Relaxed structures from a DFT study of an O vacancy near the interface of Si4O5N2 on Si(001)

They can include metastable forms and reference structures, such as a clean host or a free molecule. Learned potentials proposed many of the starting structures, and made any amorphous part.

A periodic cell (H6N22O53Si154, charge +2), relaxed in r2SCAN:
235
Lattice="11.5491 0 0 0 11.5491 0 -0.5436 -0.5228 28.8671" pbc="T T T"
O 10.94 7.451 0.175
O 3.322 11.341 0.306
O 0.417 11.37 0.296
Si 10.325 11.449 0.5
Si 2.212 3.605 0.644
Si 9.325 3.924 0.625
O 5.164 6.073 0.571
Si 4.588 7.588 0.62
Si 4.964 11.307 0.62
Si 5.234 3.345 0.85
Si 9.495 7.52 1.03
Si 2.293 7.62 1.008
Si 1.867 11.373 1.115
Si 9.576 1.825 1.802
O 5.612 8.128 1.766
Si 5.487 5.303 2.033
Si 1.798 5.558 2.016
Si 9.559 9.634 1.989
Si 5.501 1.499 2.132
Si 1.848 1.855 2.21
Si 9.382 5.585 2.264
Si 5.559 9.7 2.27
Si 1.83 9.445 2.375
Si 7.6 1.735 3.26
Si 11.367 1.865 3.402
Si 7.389 5.643 3.435
Si 11.417 5.574 3.437
Si 7.621 9.674 3.404
Si 3.655 5.576 3.498
Si 11.355 9.463 3.519
Si 3.701 1.736 3.619
Si 3.708 9.564 3.723
Si 7.501 3.661 4.727
Si 7.497 7.629 4.723
Si 7.587 -0.05 4.824
Si 11.365 7.503 4.819
Si 11.374 11.451 4.779
Si 3.705 3.692 4.906
Si 11.385 3.702 4.854
Si 3.704 7.516 4.873
Si 3.649 11.446 5.033
Si 9.412 7.518 6.139
Si 1.752 3.665 6.23
Si 5.647 3.657 6.21
Si 9.418 3.685 6.157
Si 1.742 7.516 6.19
Si 5.638 7.542 6.193
Si 1.677 11.414 6.243
Si 5.658 11.412 6.215
Si 9.485 11.427 6.187
Si 9.42 5.606 7.538
Si 1.709 9.452 7.531
Si 9.445 9.458 7.506
Si 5.623 1.744 7.587
Si 1.725 1.753 7.601
Si 9.454 1.77 7.563
Si 1.746 5.601 7.579
Si 5.649 5.602 7.553
Si 5.613 9.464 7.551
Si 3.675 1.702 8.909
Si 7.535 1.713 8.933
Si 11.364 1.733 8.947
Si 3.698 5.585 8.918
Si 7.535 5.586 8.949
Si 11.352 5.586 8.925
Si 7.537 9.448 8.903
Si 11.355 9.442 8.897
Si 3.645 9.452 8.866
Si -0.182 3.638 10.288
Si 3.679 3.612 10.251
Si 7.519 3.626 10.268
Si -0.181 7.54 10.268
Si 3.653 7.549 10.25
Si 7.528 7.537 10.277
Si -0.182 11.336 10.303
Si 3.65 11.327 10.277
Si 7.519 11.338 10.313
Si 1.765 3.582 11.622
Si 5.593 3.597 11.615
Si 9.429 3.563 11.614
Si 9.457 7.54 11.63
Si 5.576 7.592 11.604
Si 1.738 7.494 11.651
Si 1.752 11.304 11.678
Si 5.557 11.312 11.65
Si 9.45 11.321 11.677
Si 9.468 5.532 12.829
Si 5.506 5.606 12.813
Si 1.743 5.506 12.941
Si 1.742 1.672 13.045
Si 5.565 1.663 13.013
Si 9.435 1.669 13.062
Si 1.786 9.39 13.083
Si 9.44 9.425 13.082
Si 5.599 9.451 13.11
Si 7.48 5.643 13.996
Si -0.222 5.33 14.225
Si 3.674 5.581 14.287
Si -0.183 1.618 14.434
Si 7.478 1.586 14.4
Si 3.67 1.729 14.417
Si -0.168 9.318 14.416
Si 3.696 9.373 14.526
Si 7.542 9.502 14.521
Si 7.296 3.732 15.256
Si -0.166 7.239 15.518
Si 7.45 7.401 15.544
Si 3.582 3.711 15.726
Si 3.747 -0.178 15.805
Si -0.274 3.507 15.83
Si -0.152 11.223 15.829
Si 3.692 7.377 15.852
Si 7.602 -0.179 16.128
Si 9.035 3.689 16.709
Si 9.396 6.867 16.664
Si 5.594 4.322 16.767
Si 5.712 6.665 16.922
Si 1.651 6.771 16.905
Si 1.783 0.174 17.025
H 1.738 1.669 17.014
Si 1.691 4.281 17.061
Si 5.533 -0.153 17.363
N 9.216 5.248 17.406
Si 9.735 -0.089 17.502
O 8.257 2.568 17.731
O 1.36 7.745 18.216
O 6.015 3.832 18.33
N 9.605 7.494 18.286
O 5.219 10.041 18.301
N 5.602 1.223 18.524
O 6.168 6.799 18.509
O 10.261 1.066 18.587
Si 6.875 2.488 18.595
O 2.015 3.649 18.575
O 9.825 10.16 18.74
Si 9.601 5.882 18.917
Si 9.159 8.681 19.325
Si 1.817 -0.056 19.355
O 11.054 5.407 19.468
Si 1.729 8.293 19.672
O 3.319 8.631 19.712
Si 4.344 9.879 19.672
N 3.481 -0.159 19.837
Si 4.515 1.212 19.878
Si 7.002 6.923 19.882
N 7.59 8.597 19.902
N 1.029 9.941 19.883
N 1.043 1.471 20.004
Si 10.873 1.332 20.089
O 7.439 2.273 20.097
Si 1.874 3.039 20.06
N 8.423 5.873 20.144
Si 10.942 10.111 20.199
O 10.183 8.771 20.639
O 7.523 -0.36 20.741
N 3.464 2.517 20.655
O 1.274 7.067 20.684
Si 0.367 5.677 20.828
O 10.579 -0.062 20.911
O 5.348 9.705 20.922
O 10.176 2.495 20.951
O 1.278 4.278 20.982
H 6.046 6.724 20.969
Si 6.962 9.692 21.062
Si 7.153 1.143 21.225
N 5.444 1.214 21.417
Si 8.984 5.619 21.767
Si 4.232 2.109 22.098
N 10.711 5.852 22.051
Si 9.304 2.662 22.34
O 8.613 4.117 22.272
O 8.084 1.579 22.457
O 8.067 6.685 22.553
O 7.398 9.256 22.553
H 0.78 -0.414 22.877
Si 7.258 7.835 23.34
O 5.668 7.489 23.357
O 3.929 2.203 23.629
O 10.261 2.421 23.599
Si 10.975 6.211 23.736
H 1.086 4.611 23.879
O 10.863 7.806 24.048
Si 1.104 -0.38 24.313
N 0.875 5.499 24.319
O 3.274 8.169 24.279
O 2.663 0.089 24.421
H 7.163 4.397 24.418
O 9.65 5.603 24.46
Si 4.737 7.581 24.684
N 7.868 7.816 24.929
O 0.206 0.77 25.01
Si 3.683 1.184 24.996
N 0.921 9.613 25.009
Si 10.511 1.795 25.083
N 7.147 5.028 25.204
Si 10.952 8.867 25.29
O 9.834 10.03 25.349
O 5.056 0.478 25.414
O 4.641 6.098 25.372
Si 8.419 6.16 25.36
Si 2.232 8.618 25.46
O 9.217 1.007 25.636
N 5.402 8.697 25.806
O 10.843 3.033 26.035
Si 1.377 5.661 25.979
Si 7.08 8.904 26.046
N 7.309 10.623 26.018
O 3.076 2.114 26.138
O 1.808 7.208 26.131
Si 8.94 -0.474 26.238
Si 5.769 5.23 26.196
O 2.527 4.613 26.434
O 2.985 9.502 26.571
Si 6.003 0.008 26.687
O 10.909 8.059 26.688
N 5.145 3.757 26.821
N 8.919 6.265 26.968
Si 3.445 3.427 27.068
N 0.054 5.409 27.051
Si 4.456 9.186 27.147
O 6.559 1.37 27.36
Si -0.379 3.787 27.422
O 6.328 6.135 27.428
Si 10.503 6.669 27.442
O 7.475 8.467 27.562
O 9.274 11.018 27.82
N 5.111 10.619 27.857
Si 6.136 2.835 27.964
Si 7.661 6.886 27.977
O 0.782 2.93 28.14
O 4.326 7.958 28.173
O 7.511 3.529 28.456
O 9.992 3.784 28.492
H 1.251 7.347 28.512
N 3.226 3.056 28.752

A periodic cell (H6N22O53Si154, charge +2), relaxed in r2SCAN:
235
Lattice="11.5491 0 0 0 11.5491 0 -0.5436 -0.5228 28.8671" pbc="T T T"
O 10.929 7.407 0.187
O 3.298 11.342 0.276
O 0.411 11.375 0.27
Si 10.317 11.447 0.512
Si 9.316 3.905 0.64
O 5.137 6.063 0.561
Si 4.565 7.579 0.613
Si 4.939 11.301 0.616
Si 2.206 3.589 0.652
Si 5.234 3.333 0.862
Si 9.481 7.506 1.041
Si 2.273 7.616 1.016
Si 1.853 11.371 1.114
O 5.61 8.132 1.73
Si 9.565 1.816 1.816
Si 5.473 5.303 2.03
Si 1.783 5.549 2.016
Si 9.55 9.628 1.986
Si 5.49 1.487 2.136
Si 1.837 1.847 2.217
Si 9.365 5.575 2.272
Si 5.545 9.695 2.26
Si 1.815 9.446 2.376
Si 7.587 1.732 3.268
Si 11.357 1.866 3.412
Si 7.371 5.644 3.437
Si 11.404 5.574 3.439
Si 7.607 9.678 3.399
Si 3.642 5.575 3.496
Si 11.342 9.469 3.522
Si 3.691 1.736 3.624
Si 3.698 9.566 3.718
Si 7.485 3.664 4.73
Si 7.484 7.635 4.72
Si 7.575 -0.051 4.829
Si 11.351 7.508 4.818
Si 11.361 11.455 4.787
Si 3.694 3.695 4.907
Si 11.372 3.708 4.859
Si 3.691 7.519 4.869
Si 3.641 11.445 5.034
Si 9.399 7.529 6.138
Si 9.472 -0.112 6.193
Si 1.74 3.676 6.231
Si 5.634 3.666 6.213
Si 9.404 3.695 6.158
Si 1.729 7.529 6.185
Si 5.626 7.554 6.189
Si 1.668 11.424 6.245
Si 5.646 11.421 6.22
Si 5.636 5.616 7.55
Si 9.406 5.619 7.537
Si 1.697 9.464 7.531
Si 9.432 9.469 7.51
Si 1.714 1.767 7.601
Si 5.611 1.756 7.589
Si 9.441 1.783 7.566
Si 1.733 5.617 7.571
Si 5.601 9.474 7.552
Si 3.664 1.724 8.911
Si 7.522 1.733 8.937
Si 11.353 1.753 8.948
Si 3.683 5.609 8.908
Si 7.52 5.605 8.947
Si 11.341 5.607 8.92
Si 3.632 9.47 8.866
Si 7.523 9.465 8.906
Si 11.345 9.46 8.898
Si 3.664 3.645 10.242
Si 3.641 7.568 10.247
Si -0.191 3.665 10.284
Si 7.505 3.65 10.27
Si -0.191 7.559 10.267
Si 7.514 7.555 10.277
Si 3.638 11.349 10.274
Si -0.192 11.358 10.303
Si 7.506 11.36 10.314
Si 5.541 -0.208 11.649
Si 1.756 3.612 11.619
Si 5.57 3.638 11.609
Si 9.421 3.598 11.61
Si 1.729 7.518 11.649
Si 5.561 7.618 11.603
Si 9.446 7.566 11.626
Si 9.438 -0.2 11.674
Si 1.744 11.33 11.677
Si 5.501 5.641 12.826
Si 9.459 5.566 12.832
Si 1.736 5.534 12.944
Si 1.728 1.704 13.04
Si 5.529 1.708 12.995
Si 9.424 1.708 13.049
Si 1.777 9.415 13.078
Si 5.589 9.477 13.104
Si 9.428 9.45 13.074
Si 7.477 5.704 14.011
Si -0.228 5.369 14.229
Si 3.665 5.611 14.298
Si -0.192 1.642 14.425
Si 7.443 1.662 14.351
Si 3.647 1.752 14.426
Si -0.176 9.356 14.405
Si 3.687 9.397 14.524
Si 7.527 9.56 14.508
Si 7.297 3.787 15.26
Si -0.162 7.284 15.517
Si 7.465 7.466 15.56
Si 3.577 3.738 15.736
Si 3.712 -0.162 15.816
Si -0.281 3.535 15.817
Si -0.193 11.255 15.815
Si 3.693 7.406 15.865
Si 7.584 -0.065 16.036
Si 9.041 3.743 16.712
Si 9.416 6.939 16.693
Si 5.592 4.361 16.774
Si 5.729 6.706 16.932
Si 1.647 6.805 16.92
Si 1.739 0.11 17.05
H 1.719 1.606 17.111
Si 1.673 4.299 17.058
Si 5.548 -0.125 17.316
Si 9.635 -0.081 17.435
N 9.242 5.301 17.401
O 8.271 2.628 17.744
O 1.356 7.762 18.243
O 6.009 3.856 18.334
N 9.657 7.531 18.314
O 5.287 10.058 18.259
O 9.337 10.167 18.367
N 5.621 1.243 18.497
O 6.204 6.833 18.512
O 10.221 0.995 18.585
Si 6.883 2.518 18.588
O 1.956 3.63 18.568
Si 9.645 5.93 18.914
Si 9.232 8.838 19.259
Si 1.808 -0.146 19.39
O 11.087 5.409 19.466
O 3.396 8.589 19.627
Si 4.396 9.861 19.616
Si 1.789 8.287 19.693
N 3.512 -0.182 19.787
Si 4.52 1.195 19.83
Si 7.067 6.962 19.872
N 7.673 8.593 19.932
N 1.037 1.404 20.005
Si 1.834 2.985 20.037
Si 10.857 1.206 20.069
O 7.43 2.287 20.099
N 8.457 5.868 20.134
N 1.139 9.893 20.073
N 3.445 2.493 20.617
O 10.225 8.871 20.565
O 1.345 7.031 20.701
O 7.541 -0.357 20.765
Si 0.408 5.659 20.814
O 10.174 2.416 20.919
O 5.383 9.694 20.887
O 10.623 -0.114 20.986
O 1.276 4.233 20.991
H 6.11 6.735 20.957
Si 7 9.679 21.04
Si -0.258 9.962 21.08
Si 7.152 1.141 21.21
N 5.441 1.203 21.393
Si 9.015 5.615 21.734
Si 4.224 2.096 22.041
N 10.746 5.852 22.048
Si 9.307 2.637 22.282
O 8.666 4.113 22.256
O 8.061 1.594 22.459
H 0.07 9.71 22.489
O 8.112 6.655 22.584
O 7.39 9.248 22.564
Si 7.278 7.817 23.317
O 5.687 7.443 23.357
O 3.902 2.164 23.587
O 10.25 2.398 23.576
Si 10.99 6.173 23.725
H 1.295 4.745 23.767
O 10.896 7.779 24.07
N 0.886 5.476 24.333
O 3.263 8.093 24.279
H 7.14 4.434 24.364
O 2.648 0.088 24.484
O 9.684 5.588 24.495
Si 4.753 7.531 24.67
Si 1.204 -0.392 24.891
N 7.88 7.801 24.924
O 0.147 0.743 24.959
Si 3.739 1.227 24.974
Si 10.429 1.815 25.058
N 0.913 9.558 25.076
N 7.158 5.001 25.199
Si 10.893 8.807 25.318
O 5.072 0.468 25.389
O 4.643 6.056 25.366
Si 8.425 6.141 25.355
O 9.849 10.027 25.377
Si 2.259 8.516 25.482
O 9.184 0.981 25.622
N 5.391 8.668 25.791
O 10.839 2.983 26.047
Si 1.367 5.608 25.991
Si 7.072 8.87 26.035
N 7.296 10.593 26.015
O 3.078 2.095 26.129
Si 5.779 5.196 26.193
O 1.809 7.156 26.186
Si 8.913 11.056 26.252
O 2.529 4.579 26.44
O 2.983 9.493 26.534
Si 6 -0.014 26.686
O 10.896 8.024 26.716
N 5.148 3.723 26.816
N 0.038 5.368 27.049
N 8.904 6.24 26.972
Si 3.452 3.408 27.085
Si 4.459 9.165 27.139
O 6.554 1.345 27.357
Si -0.386 3.749 27.437
O 6.319 6.106 27.427
Si 10.485 6.621 27.462
O 7.453 8.442 27.556
N 5.09 10.605 27.839
O 9.261 11.024 27.823
Si 6.136 2.811 27.975
Si 7.649 6.862 27.985
O 0.787 2.894 28.132
O 4.283 7.933 28.143
O 7.514 3.505 28.449
O 9.987 3.749 28.5
H 1.226 7.345 28.521
N 3.225 3.031 28.755

A periodic cell (H6N22O53Si154, charge +1, net moment 1 μB), relaxed in r2SCAN:
235
Lattice="11.5491 0 0 0 11.5491 0 -0.5436 -0.5228 28.8671" pbc="T T T"
O 10.935 7.446 0.167
O 0.413 11.387 0.298
O 3.319 11.36 0.31
Si 10.32 11.465 0.49
Si 2.218 3.614 0.627
Si 9.321 3.935 0.618
O 5.163 6.088 0.574
Si 4.59 7.603 0.622
Si 4.964 11.322 0.604
Si 5.231 3.356 0.828
Si 9.49 7.527 1.017
Si 2.291 7.636 1
Si 1.865 11.391 1.113
Si 9.573 1.84 1.799
O 5.593 8.138 1.79
Si 5.482 5.309 2.028
Si 1.799 5.57 2.005
Si 9.557 9.644 1.976
Si 5.498 1.516 2.122
Si 1.848 1.874 2.206
Si 9.376 5.598 2.26
Si 5.553 9.719 2.266
Si 1.828 9.46 2.37
Si 7.595 1.754 3.255
Si 11.366 1.885 3.397
Si 11.415 5.591 3.427
Si 7.384 5.658 3.432
Si 7.619 9.692 3.396
Si 3.651 5.594 3.494
Si 11.351 9.482 3.511
Si 3.701 1.756 3.613
Si 3.704 9.588 3.721
Si 7.498 3.679 4.726
Si 7.494 7.648 4.718
Si 11.37 -0.078 4.774
Si 7.584 -0.032 4.818
Si 11.362 7.522 4.813
Si 3.701 3.712 4.903
Si 11.382 3.724 4.85
Si 3.7 7.537 4.868
Si 3.645 -0.08 5.031
Si 9.409 7.54 6.135
Si 1.672 -0.111 6.24
Si 9.482 -0.099 6.184
Si 1.748 3.688 6.229
Si 5.643 3.68 6.209
Si 9.416 3.708 6.155
Si 1.739 7.54 6.186
Si 5.635 7.565 6.19
Si 5.655 11.435 6.212
Si 9.417 5.63 7.538
Si 1.705 9.477 7.529
Si 5.609 9.488 7.548
Si 9.442 9.481 7.504
Si 1.72 1.777 7.601
Si 5.62 1.767 7.586
Si 9.452 1.793 7.562
Si 1.743 5.626 7.577
Si 5.645 5.627 7.553
Si 3.671 1.728 8.91
Si 7.531 1.74 8.933
Si 11.36 1.759 8.949
Si 3.695 5.613 8.919
Si 7.532 5.614 8.949
Si 11.349 5.614 8.927
Si 3.64 9.48 8.865
Si 7.533 9.475 8.902
Si 11.352 9.469 8.897
Si -0.185 -0.185 10.306
Si 7.515 -0.183 10.314
Si 3.676 3.64 10.251
Si -0.185 3.666 10.291
Si 7.516 3.654 10.269
Si -0.183 7.569 10.271
Si 3.649 7.579 10.251
Si 7.523 7.567 10.277
Si 3.647 11.355 10.28
Si 1.763 3.611 11.626
Si 5.589 3.626 11.617
Si 9.425 3.592 11.617
Si 5.571 7.626 11.605
Si 9.453 7.575 11.632
Si 5.553 -0.206 11.654
Si 9.445 -0.198 11.679
Si 1.735 7.526 11.655
Si 1.749 11.334 11.683
Si 5.499 5.639 12.811
Si 9.462 5.567 12.826
Si 1.74 5.537 12.944
Si 5.562 1.696 13.019
Si 1.743 1.703 13.052
Si 9.432 1.699 13.066
Si 1.784 9.423 13.091
Si 5.596 9.483 13.116
Si 9.434 9.459 13.089
Si 7.473 5.68 13.992
Si -0.23 5.367 14.223
Si 3.672 5.61 14.292
Si -0.185 1.649 14.438
Si 7.474 1.618 14.408
Si 3.67 1.758 14.428
Si -0.173 9.359 14.423
Si 3.696 9.413 14.537
Si 7.535 9.544 14.533
Si 7.288 3.771 15.25
Si -0.174 7.277 15.517
Si 7.442 7.435 15.542
Si 3.579 3.744 15.736
Si -0.145 -0.287 15.841
Si 3.754 -0.142 15.827
Si -0.285 3.546 15.823
Si 3.689 7.41 15.853
Si 7.588 -0.137 16.147
Si 9.022 3.721 16.706
Si 9.388 6.902 16.665
Si 5.596 4.349 16.778
Si 5.708 6.694 16.927
Si 1.645 6.809 16.905
Si 1.79 0.206 17.046
H 1.741 1.701 17.003
Si 1.675 4.319 17.059
Si 5.525 -0.098 17.416
N 9.211 5.282 17.404
Si 9.735 -0.042 17.509
O 8.24 2.582 17.69
O 1.36 7.788 18.211
O 6.041 3.862 18.324
N 9.596 7.534 18.281
O 5.215 10.073 18.315
O 6.174 6.839 18.506
O 10.272 1.114 18.58
N 5.592 1.255 18.562
Si 6.874 2.497 18.602
O 1.961 3.699 18.563
O 9.823 10.203 18.733
Si 9.6 5.92 18.916
Si 9.157 8.725 19.324
Si 1.839 -0.008 19.387
O 11.055 5.45 19.457
Si 1.73 8.334 19.671
O 3.32 8.665 19.71
Si 4.341 9.923 19.694
N 3.489 -0.126 19.866
Si 7.002 6.965 19.885
N 7.591 8.637 19.907
N 1.031 9.98 19.88
Si 4.499 1.279 19.983
N 1.062 1.512 19.998
Si 10.899 1.383 20.084
O 7.52 2.288 20.067
Si 1.937 3.079 20.063
N 8.423 5.912 20.141
Si 10.948 10.156 20.197
N 3.503 2.596 20.605
O 10.185 8.817 20.632
O 1.268 7.106 20.675
O 7.512 -0.322 20.751
Si 0.377 5.703 20.817
O 10.585 -0.014 20.9
O 10.211 2.547 20.949
O 5.348 9.712 20.936
O 1.296 4.324 20.971
H 6.045 6.762 20.969
Si 6.959 9.736 21.071
Si 7.138 1.198 21.221
N 5.466 1.334 21.431
Si 8.987 5.642 21.759
N 10.715 5.878 22.04
Si 4.465 2.591 22.118
Si 9.318 2.687 22.327
O 8.626 4.143 22.265
O 8.114 1.601 22.439
O 8.069 6.702 22.557
O 7.404 9.275 22.556
H 0.791 11.121 22.887
Si 7.257 7.854 23.335
O 5.666 7.508 23.357
O 3.873 2.132 23.562
O 10.272 2.447 23.593
Si 10.973 6.219 23.725
H 1.157 4.67 23.819
O 10.848 7.812 24.046
Si 1.114 -0.385 24.323
N 0.871 5.507 24.311
O 3.265 8.176 24.288
H 7.116 4.455 24.365
O 2.665 0.029 24.493
O 9.654 5.611 24.46
Si 4.731 7.593 24.68
Si 3.693 1.197 24.904
N 7.864 7.826 24.927
O 0.195 0.764 25.004
N 0.909 9.606 25.023
Si 10.51 1.798 25.065
N 7.142 5.037 25.19
Si 8.415 6.167 25.346
Si 10.943 8.868 25.289
O 5.063 0.488 25.388
O 4.635 6.111 25.371
O 9.823 10.029 25.356
Si 2.222 8.616 25.47
O 9.21 1.013 25.617
N 5.398 8.706 25.807
O 10.831 3.024 26.04
Si 1.375 5.655 25.967
Si 7.077 8.914 26.041
N 7.304 10.63 26.018
O 3.102 2.1 26.105
O 1.806 7.2 26.139
Si 8.932 -0.462 26.227
Si 5.765 5.237 26.182
O 2.521 4.604 26.422
O 2.971 9.481 26.6
Si 5.987 0.026 26.657
O 10.898 8.056 26.688
N 5.146 3.766 26.812
Si 3.446 3.406 27.026
N 0.049 5.406 27.043
N 8.911 6.261 26.96
Si 4.455 9.196 27.145
O 6.557 1.375 27.355
Si -0.385 3.786 27.414
O 6.323 6.136 27.424
Si 10.496 6.663 27.432
O 7.473 8.472 27.559
N 5.105 10.636 27.847
O 9.272 11.042 27.814
Si 6.135 2.843 27.944
Si 7.656 6.889 27.964
O 0.771 2.928 28.14
O 4.356 7.977 28.19
O 7.509 3.536 28.451
O 9.993 3.796 28.497
H 1.244 7.365 28.506
N 3.226 3.058 28.729

A periodic cell (H6N22O53Si154, charge +1, net moment 1 μB), relaxed in r2SCAN:
235
Lattice="11.5491 0 0 0 11.5491 0 -0.5436 -0.5228 28.8671" pbc="T T T"
O 10.944 7.449 0.185
O 0.413 11.389 0.292
O 3.319 11.361 0.298
Si 10.321 11.463 0.498
Si 2.211 3.619 0.631
Si 9.329 3.938 0.627
O 5.161 6.087 0.57
Si 4.589 7.603 0.616
Si 4.961 11.32 0.608
Si 5.237 3.358 0.848
Si 9.493 7.533 1.027
Si 2.292 7.639 1.002
Si 1.865 11.392 1.108
Si 9.573 1.84 1.801
O 5.605 8.143 1.769
Si 5.483 5.318 2.032
Si 1.793 5.574 2.006
Si 9.555 9.649 1.983
Si 5.497 1.511 2.127
Si 1.843 1.874 2.202
Si 9.373 5.602 2.265
Si 5.553 9.718 2.264
Si 1.826 9.464 2.368
Si 7.594 1.754 3.257
Si 11.363 1.885 3.399
Si 11.412 5.595 3.43
Si 7.382 5.663 3.435
Si 7.616 9.695 3.399
Si 3.647 5.595 3.492
Si 11.35 9.485 3.514
Si 3.696 1.756 3.613
Si 3.702 9.587 3.718
Si 7.493 3.681 4.726
Si 7.489 7.652 4.719
Si 11.367 -0.077 4.777
Si 7.58 -0.03 4.822
Si 11.377 3.724 4.849
Si 11.356 7.526 4.813
Si 3.697 3.712 4.901
Si 3.696 7.538 4.866
Si 3.641 -0.081 5.029
Si 9.404 7.543 6.135
Si 1.669 -0.11 6.24
Si 5.649 -0.113 6.213
Si 9.477 -0.098 6.187
Si 1.743 3.689 6.225
Si 5.638 3.68 6.207
Si 9.411 3.708 6.154
Si 1.733 7.543 6.181
Si 5.63 7.567 6.187
Si 5.638 5.628 7.547
Si 9.409 5.631 7.534
Si 1.699 9.477 7.527
Si 5.602 9.488 7.548
Si 9.434 9.482 7.506
Si 1.714 1.78 7.598
Si 5.613 1.769 7.585
Si 9.445 1.795 7.563
Si 1.734 5.63 7.567
Si 3.664 1.731 8.907
Si 7.524 1.742 8.934
Si 11.354 1.762 8.947
Si 3.683 5.618 8.905
Si 7.522 5.613 8.945
Si 11.343 5.616 8.918
Si 3.633 9.479 8.863
Si 7.524 9.474 8.903
Si 11.346 9.469 8.896
Si 3.662 3.651 10.237
Si 3.64 7.575 10.245
Si -0.193 -0.184 10.303
Si 7.505 -0.182 10.313
Si -0.192 3.672 10.284
Si 7.504 3.657 10.269
Si -0.192 7.567 10.266
Si 7.513 7.562 10.276
Si 3.637 11.355 10.272
Si 5.538 -0.205 11.649
Si 1.755 3.615 11.617
Si 5.566 3.64 11.606
Si 9.419 3.601 11.609
Si 1.727 7.521 11.649
Si 5.559 7.62 11.603
Si 9.444 7.57 11.626
Si 9.437 -0.197 11.675
Si 1.742 11.331 11.678
Si 5.494 5.64 12.823
Si 9.456 5.568 12.833
Si 1.732 5.535 12.943
Si 1.726 1.706 13.039
Si 5.523 1.711 12.994
Si 9.422 1.71 13.05
Si 1.772 9.416 13.082
Si 5.584 9.478 13.106
Si 9.424 9.452 13.077
Si 7.471 5.699 14.007
Si -0.231 5.364 14.23
Si 7.436 1.661 14.348
Si 3.66 5.609 14.3
Si -0.194 1.638 14.425
Si 3.641 1.749 14.429
Si -0.183 9.352 14.411
Si 3.682 9.396 14.529
Si 7.522 9.561 14.511
Si 7.293 3.784 15.258
Si -0.17 7.275 15.521
Si 7.455 7.459 15.554
Si 3.569 3.736 15.739
Si 3.701 -0.163 15.823
Si -0.287 3.528 15.821
Si -0.197 11.254 15.819
Si 3.685 7.401 15.87
Si 7.572 -0.06 16.036
Si 9.031 3.726 16.718
Si 9.401 6.916 16.686
Si 5.587 4.354 16.773
Si 5.723 6.7 16.934
Si 1.638 6.797 16.929
Si 1.73 0.096 17.066
H 1.71 1.593 17.115
Si 1.667 4.288 17.072
Si 5.535 -0.123 17.326
Si 9.623 -0.081 17.433
N 9.235 5.282 17.404
O 8.255 2.611 17.742
O 1.351 7.758 18.244
O 6.003 3.85 18.328
N 9.628 7.517 18.295
O 5.278 10.053 18.255
O 9.3 10.149 18.324
N 5.605 1.239 18.505
O 6.203 6.818 18.51
O 10.206 0.972 18.599
Si 6.869 2.509 18.598
O 1.95 3.607 18.572
Si 9.632 5.924 18.919
Si 9.206 8.829 19.232
Si 1.798 -0.164 19.412
O 11.079 5.414 19.467
O 3.397 8.577 19.617
Si 4.391 9.854 19.618
Si 1.788 8.275 19.7
N 3.506 -0.193 19.785
Si 4.507 1.189 19.85
Si 7.06 6.957 19.878
N 7.653 8.594 19.918
N 1.024 1.383 20.006
Si 1.821 2.964 20.048
Si 10.846 1.173 20.091
O 7.416 2.288 20.105
N 8.449 5.865 20.139
N 1.138 9.874 20.083
O 10.216 8.848 20.51
N 3.431 2.476 20.63
O 1.35 7.013 20.696
O 7.529 -0.351 20.758
Si 0.397 5.652 20.824
O 10.163 2.383 20.931
O 5.378 9.691 20.885
O 10.614 -0.157 20.988
O 1.254 4.217 20.985
H 6.093 6.732 20.954
Si 6.996 9.681 21.038
Si -0.271 9.914 21.087
Si 7.142 1.144 21.225
N 5.43 1.203 21.401
Si 9.01 5.611 21.748
Si 4.206 2.085 22.068
N 10.739 5.861 22.052
Si 9.318 2.623 22.312
O 8.674 4.101 22.251
O 8.055 1.591 22.47
H 0.01 9.549 22.467
O 8.091 6.654 22.575
O 7.4 9.249 22.552
Si 7.271 7.823 23.32
O 5.679 7.472 23.355
O 3.913 2.193 23.606
O 10.27 2.392 23.588
Si 10.987 6.19 23.738
H 1.152 4.626 23.858
O 10.873 7.775 24.104
Si 1.105 -0.353 24.333
N 0.89 5.486 24.325
O 3.281 8.168 24.276
H 7.175 4.399 24.42
O 2.68 0.075 24.463
O 9.668 5.58 24.473
Si 4.747 7.58 24.674
N 7.874 7.814 24.919
Si 3.696 1.201 24.985
N 0.925 9.622 25.019
O 0.224 0.797 25.073
Si 10.507 1.807 25.082
N 7.161 5.028 25.209
Si 10.961 8.867 25.313
O 5.075 0.507 25.409
O 4.65 6.103 25.377
Si 8.434 6.162 25.35
O 9.839 10.028 25.36
Si 2.241 8.621 25.454
O 9.218 1.009 25.636
N 5.409 8.702 25.796
O 10.809 3.054 26.037
Si 1.385 5.667 25.978
Si 7.088 8.907 26.028
N 7.312 10.628 26.011
O 3.089 2.135 26.126
O 1.811 7.215 26.129
Si 8.942 -0.47 26.235
Si 5.783 5.236 26.195
O 2.541 4.631 26.447
O 2.992 9.501 26.57
Si 6.011 0.018 26.68
O 10.923 8.088 26.73
N 5.156 3.765 26.823
N 8.931 6.28 26.963
Si 3.456 3.438 27.065
N 0.06 5.422 27.052
Si 4.467 9.192 27.137
O 6.568 1.373 27.369
Si -0.383 3.801 27.418
O 6.338 6.141 27.431
Si 10.511 6.682 27.45
O 7.478 8.478 27.55
N 5.113 10.63 27.848
O 9.266 11.029 27.821
Si 6.145 2.842 27.964
Si 7.671 6.899 27.968
O 0.785 2.942 28.124
O 4.341 7.969 28.171
O 7.521 3.537 28.45
O 10.006 3.803 28.509
H 1.252 7.369 28.505
N 3.231 3.065 28.748
